Relaxed point defects in Be3WN4 (Pmn21)

Each is one defect in a periodic cell, named by the atoms that it adds and removes. Nearby atoms may have rearranged, and its site needn't be the most stable one. Unless it was free, the lattice is the bulk crystal's, which may come from another functional.

Al in place of one Be atom (AlBe47N64W16, charge +1), loosely relaxed in r2SCAN:
128
Lattice="-5.9276 0 9.3825 5.9276 0 9.3825 -5.9276 10.239 0" pbc="T T T"
N -4.505 6.861 1.75
N -1.426 1.736 1.753
N -2.965 4.182 1.754
N -5.93 9.391 1.822
Be -1.5 3.381 2.338
W -2.966 5.963 2.313
Be -4.433 8.491 2.345
Be -0.015 0.935 2.364
N 0.004 0.931 4.098
N -4.387 3.375 4.101
N -1.535 3.379 4.091
N -5.928 6.058 4.095
N -7.463 8.493 4.093
N -4.387 8.497 4.097
N -2.964 0.837 4.201
N -2.966 5.957 4.174
Be -1.45 1.747 4.673
Be 1.46 1.745 4.698
Be -2.961 4.174 4.681
W -0.002 4.278 4.663
Be -4.46 6.856 4.683
Be -1.47 6.855 4.682
Be -2.963 9.273 4.707
W -5.927 9.388 4.662
N -1.402 1.746 6.428
N 1.425 1.741 6.443
N -2.958 4.185 6.435
N -7.356 6.857 6.438
N -4.505 6.86 6.442
N -1.425 6.858 6.438
N -8.889 9.278 6.431
N -4.504 1.741 6.476
N -5.932 4.289 6.511
N -0.002 4.281 6.525
N -2.964 9.295 6.453
N -5.928 9.397 6.523
W -2.937 0.828 6.925
W 2.963 0.843 6.997
Be 0.013 0.942 7.035
Be -4.432 3.417 6.986
Be -1.492 3.385 7.029
Be 1.495 3.38 7.033
W -2.964 5.966 6.996
Be -5.934 6.073 7.021
Be -0.002 6.061 7.036
Be -7.415 8.486 7.029
Be -4.433 8.497 7.034
Be -1.5 8.49 7.021
N -2.909 0.808 8.811
N -5.994 0.904 8.764
N 0.009 0.937 8.79
N -7.469 3.388 8.788
N -1.545 3.373 8.791
N 1.539 3.377 8.791
N -4.384 3.474 8.751
N -5.944 6.087 8.787
N -0.004 6.053 8.794
N -10.321 8.497 8.786
N -7.469 8.498 8.786
N -4.39 8.502 8.791
N -1.556 8.476 8.787
N 2.957 0.841 8.861
N -8.897 5.96 8.866
N -2.963 5.964 8.864
Al -4.44 1.737 9.318
W -5.956 4.317 9.349
W -0.021 9.354 9.349
Be -1.435 1.734 9.368
Be 1.474 1.737 9.375
Be 4.412 1.743 9.38
Be -2.942 4.227 9.378
Be 2.952 4.181 9.383
W -0.001 4.271 9.351
Be -1.481 6.84 9.378
Be 1.469 6.846 9.377
Be -7.414 6.874 9.377
Be -4.453 6.871 9.379
Be -8.88 9.271 9.375
Be -2.975 9.298 9.384
W -5.929 9.394 9.352
N -1.429 1.727 11.136
N 1.43 1.734 11.14
N -2.968 4.181 11.132
N -7.356 6.863 11.133
N -4.504 6.861 11.132
N -1.429 6.857 11.134
N -8.89 9.31 11.137
N -2.964 9.307 11.141
N -4.495 1.736 11.177
N -5.931 4.287 11.204
N -0.001 4.274 11.213
N -5.928 9.4 11.214
W -2.941 0.829 11.746
W 2.964 0.843 11.715
Be 0.009 0.939 11.732
Be -4.429 3.4 11.746
Be -1.497 3.381 11.724
Be 1.496 3.378 11.723
W -2.967 5.963 11.7
Be -5.93 6.08 11.732
Be -0.002 6.067 11.725
Be -7.414 8.492 11.725
Be -4.435 8.497 11.721
Be -1.502 8.491 11.727
N 0.005 0.937 13.489
N -4.39 3.38 13.483
N -1.543 3.376 13.477
N -5.93 6.056 13.481
N -7.468 8.495 13.478
N -4.389 8.492 13.476
N -2.95 0.829 13.594
N -2.967 5.956 13.559
W -0.003 4.277 14.03
W -5.927 9.388 14.036
Be -1.458 1.747 14.08
Be 1.462 1.744 14.061
Be -2.964 4.172 14.075
Be -4.462 6.854 14.069
Be -1.471 6.855 14.066
Be -2.962 9.267 14.06
N -1.424 1.745 15.825
N -2.966 4.181 15.828
N -4.509 6.856 15.825
N -5.931 9.394 15.899
Be -0.024 0.92 16.381
Be -1.497 3.386 16.407
W -2.968 5.962 16.385
Be -4.441 8.489 16.405
